Relaxed structures from a DFT study of a Si dangling bond (backed by three Si, a centre of the Pb family) near the interface of HfO2/SiO2 on Si(110)

They can include metastable forms and reference structures, such as a clean host or a free molecule. Learned potentials proposed many of the starting structures, and made any amorphous part.

A periodic cell (H3Hf34O130Si122, charge +1), relaxed in HSE06:
289
Lattice="10.8885 0 0 0 11.549 0 -0.6497 0.8591 35.8661" pbc="T T T"
Si 2.395 5.858 0.178
Si 2.544 9.866 0.249
Si 8.017 6.005 0.287
Si 1.174 7.914 0.325
Si 6.71 7.981 0.266
Si 7.898 10.044 0.343
Si 6.763 3.967 0.362
Si 6.498 0.389 0.531
Si 2.585 2.142 0.475
Si 8.106 2.054 0.524
Si 1.107 3.946 0.546
Si 1.235 0.229 0.565
Si 3.925 5.97 2.084
Si 5.302 7.915 2.184
Si 3.887 9.807 2.225
Si 5.351 4.076 2.281
Si 9.337 5.989 2.276
Si 10.719 7.926 2.287
Si 9.328 9.863 2.27
Si 5.178 0.214 2.407
Si 9.44 2.105 2.425
Si 3.932 2.187 2.382
Si 10.692 4.065 2.449
Si 10.767 0.177 2.455
Si 2.59 5.998 4.111
Si 6.64 0.195 4.242
Si 6.661 4.081 4.228
Si 8.004 6.006 4.203
Si 1.189 7.903 4.207
Si 6.616 7.903 4.157
Si 2.566 9.805 4.196
Si 7.992 9.818 4.207
Si 1.248 0.195 4.305
Si 7.983 2.128 4.258
Si 2.539 2.168 4.266
Si 1.208 4.1 4.303
Si 5.278 0.211 6.145
Si 3.934 2.147 6.15
Si 5.282 4.074 6.13
Si 3.913 5.99 6.088
Si 9.364 6 6.121
Si 5.274 7.904 6.085
Si 10.738 7.908 6.144
Si 3.935 9.826 6.121
Si 9.357 9.824 6.138
Si 10.722 0.203 6.157
Si 9.37 2.139 6.174
Si 10.721 4.079 6.21
Si 1.232 0.203 8.023
Si 7.974 6.002 8.008
Si 1.232 7.916 8.049
Si 6.606 7.909 8.01
Si 6.628 0.224 8.063
Si 2.575 2.141 8.065
Si 8 2.145 8.098
Si 1.214 4.062 8.123
Si 6.634 4.063 8.054
Si 2.58 5.977 8.06
Si 2.59 9.833 8.062
Si 7.971 9.826 8.055
Si 9.422 6.016 9.845
Si 5.258 7.892 9.939
Si 10.702 11.739 9.857
Si 9.405 2.128 10.007
Si 3.876 2.158 10.024
Si 5.304 4.038 9.998
Si -0.174 4.084 10.038
Si 3.918 5.946 10.022
Si -0.139 7.941 9.953
Si 3.925 9.841 10.024
Si 9.347 9.835 9.964
Si 5.268 11.77 9.98
Si 8.066 5.981 11.735
Si 1.115 11.754 11.747
Si 6.841 4.003 11.805
Si 1.282 7.916 11.829
Si 6.707 7.899 11.774
Si 2.341 2.2 11.853
Si 8.04 9.83 11.931
Si 6.658 11.777 11.864
Si 8.107 2.054 11.97
Si 2.56 5.978 11.985
Si 2.554 9.89 11.969
Si 0.996 4.154 12.103
Si 9.614 5.906 13.433
Si 5.364 4.118 13.53
Si 5.142 0.467 13.615
Si 3.812 2.377 13.591
Si 5.395 8.009 13.675
Si -0.124 11.69 13.703
Si 4.071 6.024 13.802
Si -0.005 7.822 13.769
Si 9.475 9.675 13.844
Si 4.122 9.939 13.762
Si 9.185 1.838 14.107
Si 10.431 3.903 14.212
O 1.227 11.867 14.669
H 5.834 0.774 14.871
O 6.399 8.287 14.937
O 3.273 2.814 15.112
O 5.622 3.969 15.19
O 0.846 7.778 15.185
O 3.508 5.496 15.285
O 8.763 9.296 15.277
O 8.227 1.456 15.397
O 3.892 9.691 15.38
O 0.227 4.204 15.675
Si 4.1 4.051 15.849
Si 7.277 9.208 15.934
O 6.848 10.773 16.051
Si 1.251 11.524 16.24
O 0.44 10.13 16.342
Si 7.603 0.552 16.631
Si 0.93 8.607 16.572
Si 3.453 9.902 16.903
O 2.7 11.337 16.907
O 0.497 1.126 17.015
Si -0.166 4.483 17.218
O 2.425 8.668 17.174
O 9.362 5.358 17.328
O 4.036 3.925 17.427
O 7.174 8.494 17.351
O 6.525 1.383 17.524
O 8.779 11.609 17.621
O -0.048 8.018 17.677
O 10.396 3.136 18.03
O 1.018 5.252 17.994
O 4.522 9.922 18.109
Si 0.471 1.91 18.406
O 7.033 5.892 18.625
Si 8.618 5.749 18.695
O 1.924 2.304 19.001
Si 6.509 1.792 19.108
O 8.978 7.321 19.135
Hf 6.843 7.933 19.196
Si 10.474 7.993 19.234
O 7.29 3.164 19.321
Hf 3.652 3.709 19.355
Hf 9.112 11.119 19.497
O -0.114 0.994 19.635
Si 1.232 5.531 19.602
O 5.004 2.047 19.744
O 4.769 7.91 19.669
Si 4.229 9.486 19.67
O 2.816 5.554 19.813
O 7.717 9.616 19.883
O 7.265 0.609 19.965
O 0.58 6.976 19.983
O 10.373 9.433 19.957
O 8.981 4.979 20.069
O 2.74 9.81 20.138
O 0.555 4.359 20.47
O 5.011 4.786 20.5
Hf 6.985 4.544 20.718
O 5.248 10.122 20.741
O 6.702 6.721 21.004
Hf 1.609 1.447 21.076
O 2.996 2.939 21.125
Hf 4.49 6.646 21.436
O 9.035 11.28 21.527
Hf 6.919 10.766 21.621
O 3.171 12.026 21.807
Hf 10.085 4.661 21.926
Hf 4.585 2.1 21.991
O 3.09 7.967 22.025
O 0.719 11.192 21.987
O 6.387 3.057 22.054
O 9.542 7.447 22.093
Hf 9.995 9.432 22.24
Hf 2.485 9.992 22.155
O 8.067 5.029 22.506
O 7.795 9.207 22.599
O 5.652 12.005 22.631
O 9.444 2.885 22.707
O 1.01 2.152 22.819
O 3.398 5.575 22.792
Hf 7.736 7.119 22.814
O 0.948 8.776 22.948
O 0.515 5.546 22.981
O 5.609 7.392 23.1
Hf 10.135 0.88 23.246
Hf 1.778 6.97 23.457
O 3.754 2.893 23.718
Hf 7.567 2.899 23.755
O 3.781 10.01 23.769
O 8.222 0.972 23.866
O 9.793 10.493 23.895
O 5.977 4.675 24.452
Hf 4.013 4.842 24.538
Hf 4.882 8.483 24.63
O 6.28 10.116 24.628
Hf 4.961 11.669 24.584
Hf 1.907 2.297 24.74
O 8.335 6.702 24.748
O 6.049 1.861 24.808
O 3.338 7.1 24.829
O 0.193 1.157 25.01
O 3.126 0.777 25.256
O 2.091 4.277 25.269
O 0.693 6.795 25.358
Hf 8.271 10.522 25.418
O 7.946 3.508 25.649
Hf 7.146 5.434 26.019
O 5.863 7.076 26
O 9.675 9.18 25.987
Hf 9.799 7.309 26.118
O 8.9 12.012 26.465
O 4.506 9.22 26.595
O 5.241 11.796 26.638
O 3.896 5.408 26.658
Hf 6.44 2.335 26.752
Hf 1.755 5.673 26.811
O 1.6 2.051 26.886
O 7.356 9.858 27.088
Hf -0.097 12.071 27.053
O 4.41 2.557 27.214
O 8.584 6.124 27.328
Hf 3.246 0.799 27.415
O 6.232 4.264 27.414
O 1.734 10.833 27.376
Hf 4.458 7.331 27.466
O 0.146 4.675 27.577
O 2.446 7.539 27.609
Hf 5.705 10.205 27.923
O -0.124 7.413 27.98
Hf 1.119 9.037 28.275
Hf 4.4 4.183 28.432
O 6.835 1.604 28.512
O -0.423 1.76 28.483
O 2.461 4.553 28.477
O -0.492 10.457 28.486
Hf 1.037 3.048 28.703
O 5.334 8.501 28.941
Hf 9.769 5.673 28.986
O 4.906 6.06 29.036
O 4.281 11.433 29.016
O 2.631 1.832 29.266
O 8.256 4.623 29.738
O 8.06 11.289 29.696
Si 9.53 10.648 29.853
Si 7.316 1.149 29.973
O 0.193 4.34 30.14
O 1.749 8.96 30.078
O 4.68 3.293 30.33
O 9.257 9.181 30.367
Hf 4.103 1.137 30.589
O 8.332 2.195 30.637
Hf 5.361 7.227 30.64
O 9.728 6.743 30.651
O 6.027 0.904 30.904
O -0.447 11.495 30.878
O 7.223 7.579 31.031
Si 8.171 3.743 31.078
Si 8.787 7.91 31.213
O 3.993 8.395 31.391
Si 2.401 8.49 31.498
O 0.433 2.321 31.659
Si 0.051 3.901 31.711
Si 5.195 4.05 31.721
O 4.841 5.597 31.711
O 6.79 3.902 31.889
O 1.794 7.049 31.919
Si -0.212 0.902 32.138
O 9.389 4.082 32.116
O 3.296 11.785 32.133
O 1.098 4.667 32.671
O 1.997 9.519 32.665
O 4.429 3.121 32.833
O 8.985 8.322 32.767
O 9.29 1.11 32.941
Si 2.284 11.031 33.14
O 0.866 11.792 33.128
Si 1.29 6.202 33.183
O -0.17 6.631 33.694
Si 9.58 7.68 34.095
Si 8.963 1.155 34.51
Si 4.356 3.075 34.456
O 2.276 6.412 34.479
O 2.75 10.934 34.706
O 8.146 2.495 34.935
O 2.816 3.082 34.944
O 8.425 6.887 34.9
H 5.155 8.814 34.945
O 8.174 11.339 34.91
O 5.034 1.708 35.019
O 5.114 4.421 34.971
O 10.248 8.835 35.015
O -0.517 1.258 35.253
H -0.494 4.627 35.282

A periodic cell (H3Hf34O130Si122, net moment 1 μB), relaxed in HSE06:
289
Lattice="10.8885 0 0 0 11.549 0 -0.6497 0.8591 35.8661" pbc="T T T"
Si 2.4 5.853 0.185
Si 8.023 5.997 0.296
Si 1.177 7.907 0.329
Si 6.716 7.973 0.272
Si 2.549 9.859 0.253
Si 7.905 10.038 0.344
Si 6.767 3.96 0.365
Si 6.503 0.381 0.529
Si 8.111 2.047 0.527
Si 2.592 2.135 0.477
Si 1.239 0.223 0.567
Si 1.113 3.939 0.551
Si 3.929 5.961 2.089
Si 5.308 7.906 2.189
Si 3.891 9.798 2.227
Si 5.355 4.066 2.282
Si 9.342 5.979 2.284
Si 10.724 7.917 2.291
Si 9.331 9.854 2.273
Si 5.183 0.204 2.405
Si 9.443 2.097 2.428
Si 3.935 2.177 2.385
Si 10.771 0.169 2.457
Si 10.698 4.055 2.455
Si 2.594 5.986 4.117
Si 6.643 0.184 4.244
Si 6.663 4.071 4.231
Si 8.009 5.995 4.213
Si 1.193 7.891 4.212
Si 6.619 7.891 4.165
Si 2.571 9.793 4.2
Si 7.995 9.807 4.212
Si 1.251 0.184 4.309
Si 7.987 2.118 4.262
Si 2.544 2.157 4.272
Si 1.21 4.088 4.312
Si 5.281 0.199 6.147
Si 5.287 4.062 6.136
Si 3.916 5.978 6.095
Si 9.363 5.988 6.137
Si 5.281 7.89 6.097
Si 3.938 9.812 6.126
Si 9.362 9.809 6.142
Si 10.723 0.192 6.161
Si 3.936 2.136 6.157
Si 9.37 2.129 6.179
Si 10.725 4.068 6.222
Si 10.743 7.893 6.15
Si 1.23 0.193 8.027
Si 7.989 5.985 8.036
Si 6.611 7.889 8.026
Si 6.637 0.204 8.06
Si 2.575 2.131 8.073
Si 8.003 2.131 8.103
Si 1.21 4.05 8.142
Si 6.64 4.052 8.059
Si 2.579 5.963 8.066
Si 1.23 7.902 8.061
Si 2.586 9.821 8.062
Si 7.977 9.808 8.059
Si 9.413 5.999 9.897
Si 5.247 7.884 9.946
Si 10.701 11.728 9.864
Si 3.897 2.136 10.018
Si 9.408 2.122 10.01
Si 5.31 4.028 10.001
Si 3.915 5.93 10.029
Si -0.137 7.918 9.967
Si 3.916 9.827 10.023
Si 9.354 9.816 9.969
Si 5.272 11.752 9.969
Si -0.165 4.074 10.07
Si 1.127 11.735 11.746
Si 2.37 2.172 11.841
Si 6.857 4.018 11.797
Si 8.086 5.994 11.794
Si 6.703 7.876 11.771
Si 6.669 11.766 11.843
Si 1.255 7.875 11.866
Si 8.032 9.82 11.927
Si 8.106 2.052 11.97
Si 2.543 5.94 11.985
Si 2.529 9.85 11.959
Si 1.024 4.074 12.124
Si 5.376 4.099 13.521
Si 5.154 0.436 13.595
Si 3.837 2.345 13.587
Si 9.333 5.982 13.739
Si 5.387 8.001 13.669
Si 4.106 9.92 13.735
Si -0.135 11.707 13.689
Si 4.074 6.003 13.791
Si -0.072 7.783 13.771
Si 9.486 9.682 13.826
Si 9.212 1.886 14.101
Si 10.434 3.973 14.148
O 1.224 11.857 14.663
H 5.878 0.693 14.841
O 6.365 8.317 14.949
O 3.294 2.783 15.114
O 5.635 3.955 15.188
O 0.829 7.792 15.176
O 3.514 5.475 15.281
O 8.749 9.334 15.265
O 8.241 1.466 15.391
O 3.859 9.703 15.36
O 0.238 4.212 15.648
Si 4.112 4.031 15.833
Si 7.274 9.223 15.922
O 6.844 10.782 16.098
Si 1.246 11.525 16.231
O 0.425 10.14 16.365
Si 7.614 0.574 16.617
Si 0.917 8.612 16.555
Si 3.437 9.9 16.884
O 2.689 11.338 16.916
O 0.501 1.133 17.01
Si -0.15 4.489 17.181
O 2.412 8.669 17.17
O 9.38 5.367 17.335
O 7.187 8.492 17.343
O 4.048 3.916 17.421
O 6.537 1.408 17.519
O 8.785 11.64 17.629
O -0.053 8.02 17.673
O 10.409 3.153 18.022
O 1.032 5.249 17.984
O 4.514 9.912 18.09
Si 0.474 1.921 18.392
O 7.045 5.885 18.635
Si 8.633 5.748 18.694
O 1.929 2.309 18.999
Si 6.518 1.799 19.1
O 8.98 7.323 19.144
Hf 6.853 7.936 19.171
Si 10.478 7.996 19.225
O 7.304 3.166 19.332
Hf 3.651 3.712 19.335
Hf 9.122 11.129 19.485
O -0.108 1.009 19.633
Si 1.236 5.534 19.586
Si 4.226 9.483 19.648
O 5.012 2.054 19.741
O 4.774 7.909 19.662
O 2.821 5.56 19.811
O 7.719 9.621 19.875
O 7.268 0.613 19.961
O 0.58 6.976 19.978
O 10.375 9.434 19.958
O 8.989 4.984 20.076
O 2.737 9.801 20.129
O 0.565 4.365 20.468
O 5.013 4.785 20.495
Hf 6.99 4.552 20.714
O 5.24 10.129 20.722
O 6.698 6.722 21.005
Hf 1.612 1.457 21.061
O 3 2.943 21.119
Hf 4.491 6.644 21.415
O 9.036 11.285 21.524
Hf 6.917 10.763 21.593
O 3.173 12.028 21.791
Hf 10.091 4.661 21.917
Hf 4.591 2.099 21.969
O 3.092 7.967 22.021
O 0.722 11.197 21.98
O 6.388 3.062 22.055
O 9.542 7.45 22.095
Hf 2.486 9.995 22.138
Hf 9.992 9.434 22.227
O 8.072 5.029 22.509
O 7.791 9.21 22.591
O 5.657 12.005 22.622
O 9.445 2.883 22.698
O 1.012 2.155 22.812
O 3.398 5.578 22.785
Hf 7.733 7.122 22.805
O 0.948 8.78 22.937
O 0.516 5.551 22.979
O 5.606 7.393 23.098
Hf 10.137 0.879 23.231
Hf 1.78 6.975 23.445
O 3.756 2.89 23.71
Hf 7.573 2.901 23.746
O 3.782 10.015 23.758
O 8.23 0.976 23.874
O 9.795 10.494 23.888
O 5.976 4.678 24.449
Hf 4.011 4.837 24.523
Hf 4.876 8.486 24.617
O 6.277 10.119 24.627
Hf 4.963 11.672 24.57
Hf 1.909 2.295 24.727
O 8.331 6.707 24.746
O 6.052 1.863 24.802
O 3.332 7.105 24.827
O 0.196 1.153 25.002
O 3.127 0.776 25.249
O 2.09 4.275 25.26
O 0.69 6.797 25.355
Hf 8.273 10.529 25.404
O 7.946 3.513 25.644
Hf 7.144 5.438 26.01
O 5.862 7.08 25.995
O 9.674 9.184 25.981
Hf 9.796 7.313 26.111
O 8.902 12.013 26.462
O 3.895 5.407 26.649
O 4.5 9.222 26.588
O 5.239 11.799 26.63
Hf 6.441 2.339 26.743
Hf 1.756 5.672 26.798
O 1.601 2.051 26.879
Hf -0.096 12.072 27.044
O 7.356 9.864 27.079
O 4.41 2.558 27.209
O 8.583 6.126 27.323
Hf 3.247 0.8 27.406
O 6.232 4.267 27.409
O 1.734 10.833 27.37
Hf 4.455 7.332 27.456
O 0.146 4.678 27.57
O 2.442 7.537 27.602
Hf 5.704 10.205 27.91
O -0.132 7.42 27.978
Hf 1.118 9.037 28.269
Hf 4.4 4.185 28.425
O 6.837 1.606 28.503
O -0.423 1.762 28.473
O 2.461 4.553 28.468
O -0.492 10.458 28.483
Hf 1.038 3.049 28.696
O 5.334 8.502 28.932
Hf 9.769 5.677 28.979
O 4.903 6.063 29.027
O 4.282 11.434 29.009
O 2.63 1.832 29.261
O 8.256 4.624 29.73
O 8.061 11.29 29.689
Si 9.532 10.651 29.85
Si 7.317 1.15 29.964
O 0.193 4.341 30.133
O 1.748 8.956 30.072
O 4.679 3.294 30.324
O 9.261 9.186 30.373
Hf 4.103 1.138 30.584
O 8.333 2.195 30.629
O 9.726 6.746 30.643
Hf 5.361 7.228 30.632
O 6.027 0.906 30.895
O -0.446 11.501 30.871
O 7.223 7.585 31.02
Si 8.172 3.744 31.071
Si 8.786 7.912 31.213
O 3.992 8.394 31.382
Si 2.399 8.489 31.494
O 0.432 2.323 31.65
Si 0.052 3.903 31.704
Si 5.194 4.049 31.718
O 4.844 5.597 31.702
O 6.79 3.902 31.88
O 1.794 7.048 31.917
Si -0.212 0.905 32.136
O 9.39 4.085 32.107
O 3.3 11.782 32.127
O 1.102 4.667 32.661
O 1.998 9.521 32.656
O 4.431 3.119 32.829
O 8.98 8.315 32.767
O 9.292 1.11 32.938
Si 2.288 11.03 33.138
O 0.871 11.794 33.116
Si 1.29 6.2 33.184
O -0.176 6.622 33.679
Si 9.58 7.673 34.097
Si 8.969 1.15 34.512
Si 4.363 3.07 34.456
O 2.273 6.412 34.476
O 2.75 10.931 34.701
O 8.155 2.491 34.934
O 2.822 3.076 34.941
O 8.426 6.881 34.901
H 5.167 8.801 34.946
O 8.18 11.334 34.906
O 5.044 1.702 35.01
O 5.124 4.416 34.964
O -0.63 8.827 35.007
O -0.504 1.248 35.243
H -0.483 4.624 35.282

A periodic cell (H3Hf34O130Si122, charge -1), relaxed in HSE06:
289
Lattice="10.8885 0 0 0 11.549 0 -0.6497 0.8591 35.8661" pbc="T T T"
Si 2.407 5.852 0.19
Si 8.029 5.995 0.303
Si 1.181 7.905 0.333
Si 6.722 7.971 0.278
Si 2.555 9.857 0.257
Si 7.914 10.036 0.348
Si 6.771 3.958 0.37
Si 6.509 0.379 0.53
Si 8.117 2.045 0.531
Si 2.6 2.133 0.481
Si 1.244 0.222 0.57
Si 1.121 3.937 0.554
Si 3.935 5.959 2.094
Si 5.314 7.903 2.195
Si 3.897 9.794 2.23
Si 5.36 4.063 2.286
Si 9.347 5.975 2.289
Si 10.729 7.914 2.295
Si 9.337 9.851 2.276
Si 5.19 0.201 2.406
Si 9.447 2.094 2.431
Si 3.94 2.174 2.389
Si 10.777 0.166 2.459
Si 10.705 4.052 2.457
Si 2.599 5.982 4.122
Si 6.649 0.179 4.246
Si 6.669 4.067 4.236
Si 8.017 5.991 4.22
Si 1.197 7.887 4.217
Si 6.625 7.887 4.171
Si 2.577 9.789 4.204
Si 8.002 9.802 4.217
Si 1.256 0.18 4.313
Si 7.993 2.114 4.267
Si 2.55 2.153 4.277
Si 1.214 4.084 4.317
Si 5.294 4.058 6.142
Si 3.922 5.973 6.101
Si 9.365 5.984 6.15
Si 5.289 7.885 6.106
Si 3.944 9.806 6.131
Si 9.368 9.803 6.148
Si 5.288 0.193 6.15
Si 10.729 0.188 6.167
Si 3.943 2.131 6.163
Si 9.375 2.125 6.185
Si 10.73 4.064 6.228
Si 10.749 7.887 6.158
Si 6.618 7.881 8.038
Si 1.237 11.738 8.034
Si 6.642 0.196 8.065
Si 2.582 2.128 8.079
Si 8.007 2.127 8.111
Si 1.216 4.045 8.147
Si 6.645 4.05 8.067
Si 2.586 5.958 8.072
Si 7.999 5.978 8.056
Si 1.235 7.895 8.07
Si 2.59 9.813 8.067
Si 7.984 9.801 8.066
Si 9.407 5.988 9.929
Si 10.703 11.725 9.867
Si 3.907 2.136 10.025
Si 9.415 2.122 10.014
Si 5.324 4.028 10.015
Si 3.921 5.926 10.037
Si -0.131 7.899 9.976
Si 5.259 7.876 9.963
Si 3.913 9.812 10.032
Si 9.365 9.804 9.972
Si 5.267 11.744 9.968
Si -0.152 4.074 10.077
Si 1.136 11.738 11.746
Si 2.374 2.181 11.845
Si 6.892 4.048 11.797
Si 6.739 7.837 11.773
Si 6.678 11.761 11.829
Si 8.175 5.992 11.888
Si 1.212 7.849 11.911
Si 8.029 9.81 11.92
Si 8.105 2.055 11.97
Si 2.538 5.933 11.985
Si 2.497 9.823 11.951
Si 1.015 4.069 12.145
Si 5.407 4.097 13.523
Si 5.153 0.414 13.571
Si 3.86 2.341 13.582
Si 5.4 7.996 13.657
Si 4.091 9.901 13.698
Si -0.146 11.706 13.676
Si 4.088 5.993 13.783
Si -0.181 7.66 13.779
Si 9.499 9.659 13.802
Si 9.238 1.924 14.092
Si 10.367 4.091 14.119
Si 9.032 6.021 14.059
O 1.218 11.85 14.658
H 5.888 0.63 14.818
O 6.32 8.376 14.965
O 3.314 2.77 15.116
O 5.65 3.945 15.196
O 0.782 7.757 15.167
O 3.527 5.469 15.28
O 8.733 9.399 15.252
O 3.82 9.698 15.325
O 8.252 1.473 15.383
O 0.238 4.234 15.63
Si 4.124 4.025 15.821
Si 7.271 9.25 15.912
O 6.833 10.801 16.151
Si 1.237 11.507 16.217
O 0.414 10.125 16.356
Si 0.895 8.589 16.524
Si 7.622 0.6 16.608
Si 3.417 9.875 16.851
O 2.675 11.315 16.918
O 0.501 1.11 17.017
O 2.394 8.642 17.144
Si -0.128 4.497 17.16
O 7.204 8.5 17.337
O 4.055 3.918 17.419
O 9.412 5.378 17.371
O 6.549 1.443 17.516
O 8.788 11.672 17.64
O -0.063 8.024 17.675
O 10.432 3.161 18.011
O 1.063 5.239 17.984
O 4.498 9.88 18.062
Si 0.481 1.921 18.38
Si 8.647 5.752 18.709
O 7.056 5.881 18.652
O 1.938 2.305 18.997
Si 6.528 1.812 19.094
Hf 6.862 7.941 19.145
O 8.978 7.33 19.166
Si 10.48 8.002 19.221
Hf 3.647 3.716 19.318
O 7.319 3.171 19.352
Hf 9.129 11.142 19.475
O -0.104 1.023 19.637
Si 1.242 5.539 19.582
Si 4.218 9.476 19.621
O 5.018 2.065 19.74
O 4.778 7.905 19.66
O 2.828 5.571 19.826
O 7.72 9.628 19.869
O 7.269 0.621 19.958
O 0.58 6.978 19.977
O 10.376 9.438 19.964
O 8.993 4.994 20.1
O 2.732 9.789 20.119
O 0.573 4.372 20.473
O 5.014 4.78 20.494
Hf 6.992 4.56 20.72
O 5.23 10.14 20.691
O 6.69 6.721 21.014
Hf 1.612 1.466 21.05
O 3 2.947 21.117
Hf 4.486 6.639 21.394
O 9.033 11.292 21.524
Hf 6.91 10.759 21.564
O 3.172 12.029 21.776
Hf 4.594 2.099 21.949
Hf 10.094 4.661 21.917
O 3.091 7.967 22.021
O 0.722 11.202 21.978
O 6.386 3.066 22.062
O 9.539 7.455 22.105
Hf 2.483 9.997 22.121
Hf 9.986 9.435 22.218
O 8.073 5.029 22.524
O 7.781 9.215 22.584
O 5.659 12.003 22.613
O 9.443 2.88 22.694
O 1.01 2.158 22.81
O 3.395 5.581 22.785
Hf 7.725 7.127 22.801
O 0.945 8.785 22.929
O 0.514 5.557 22.983
O 5.598 7.395 23.1
Hf 10.136 0.878 23.22
Hf 1.78 6.982 23.437
O 3.755 2.888 23.706
Hf 7.575 2.905 23.743
O 3.781 10.02 23.746
O 8.235 0.979 23.887
O 9.791 10.494 23.883
O 5.971 4.681 24.452
Hf 4.006 4.831 24.512
Hf 4.867 8.489 24.607
O 6.272 10.123 24.63
Hf 4.963 11.676 24.558
Hf 1.907 2.293 24.717
O 8.323 6.718 24.75
O 6.052 1.866 24.799
O 3.322 7.113 24.831
O 0.197 1.148 24.997
O 3.125 0.776 25.245
O 2.085 4.272 25.255
O 0.682 6.801 25.357
Hf 8.271 10.54 25.393
O 7.943 3.518 25.645
Hf 7.139 5.445 26.006
O 5.857 7.085 25.995
O 9.674 9.195 25.982
Hf 9.79 7.323 26.109
O 8.9 12.015 26.465
O 3.891 5.408 26.643
O 4.491 9.225 26.585
O 5.235 11.803 26.625
Hf 6.439 2.344 26.738
Hf 1.754 5.673 26.787
O 1.6 2.052 26.875
Hf -0.097 12.072 27.038
O 7.354 9.868 27.072
O 4.407 2.561 27.206
O 8.579 6.131 27.322
Hf 3.246 0.802 27.399
O 6.229 4.271 27.408
Hf 4.448 7.335 27.449
O 1.732 10.834 27.367
O 0.144 4.682 27.566
O 2.434 7.537 27.6
Hf 5.7 10.207 27.899
O -0.142 7.429 27.98
Hf 1.114 9.039 28.266
Hf 4.397 4.188 28.421
O 6.837 1.611 28.498
O -0.425 1.765 28.467
O 2.457 4.556 28.463
O -0.493 10.46 28.483
Hf 1.036 3.051 28.69
O 5.332 8.504 28.925
Hf 9.768 5.682 28.974
O 4.897 6.066 29.022
O 4.281 11.437 29.005
O 2.627 1.835 29.258
O 8.256 4.626 29.725
O 8.06 11.293 29.685
Si 9.53 10.655 29.849
Si 7.316 1.154 29.958
O 0.192 4.344 30.128
O 1.745 8.956 30.068
O 4.676 3.297 30.321
O 9.26 9.192 30.377
Hf 4.101 1.141 30.58
O 8.332 2.198 30.625
O 9.722 6.75 30.639
Hf 5.359 7.231 30.626
O 6.026 0.909 30.889
O -0.448 11.508 30.867
O 7.221 7.59 31.015
Si 8.172 3.747 31.067
Si 8.785 7.915 31.214
O 3.99 8.396 31.375
Si 2.398 8.489 31.491
O 0.431 2.326 31.646
Si 0.053 3.907 31.7
Si 5.193 4.051 31.717
O 4.844 5.599 31.696
O 6.79 3.905 31.874
O 1.795 7.049 31.914
Si -0.212 0.908 32.135
O 9.39 4.088 32.102
O 3.301 11.78 32.121
O 1.105 4.669 32.654
O 1.998 9.523 32.65
O 4.433 3.12 32.827
O 8.976 8.314 32.769
O 9.293 1.112 32.938
Si 2.29 11.031 33.138
O 0.875 11.796 33.108
Si 1.29 6.202 33.183
O -0.181 6.62 33.665
Si 9.581 7.672 34.098
Si 8.976 1.15 34.516
Si 4.37 3.068 34.458
O 2.272 6.415 34.473
O 2.752 10.931 34.698
O 8.162 2.491 34.936
O 2.829 3.073 34.94
O 8.428 6.879 34.901
H 5.179 8.798 34.947
O 8.188 11.332 34.906
O 5.054 1.7 35.004
O 5.134 4.415 34.959
O -0.62 8.824 35.001
O -0.492 1.246 35.235
H -0.467 4.624 35.277
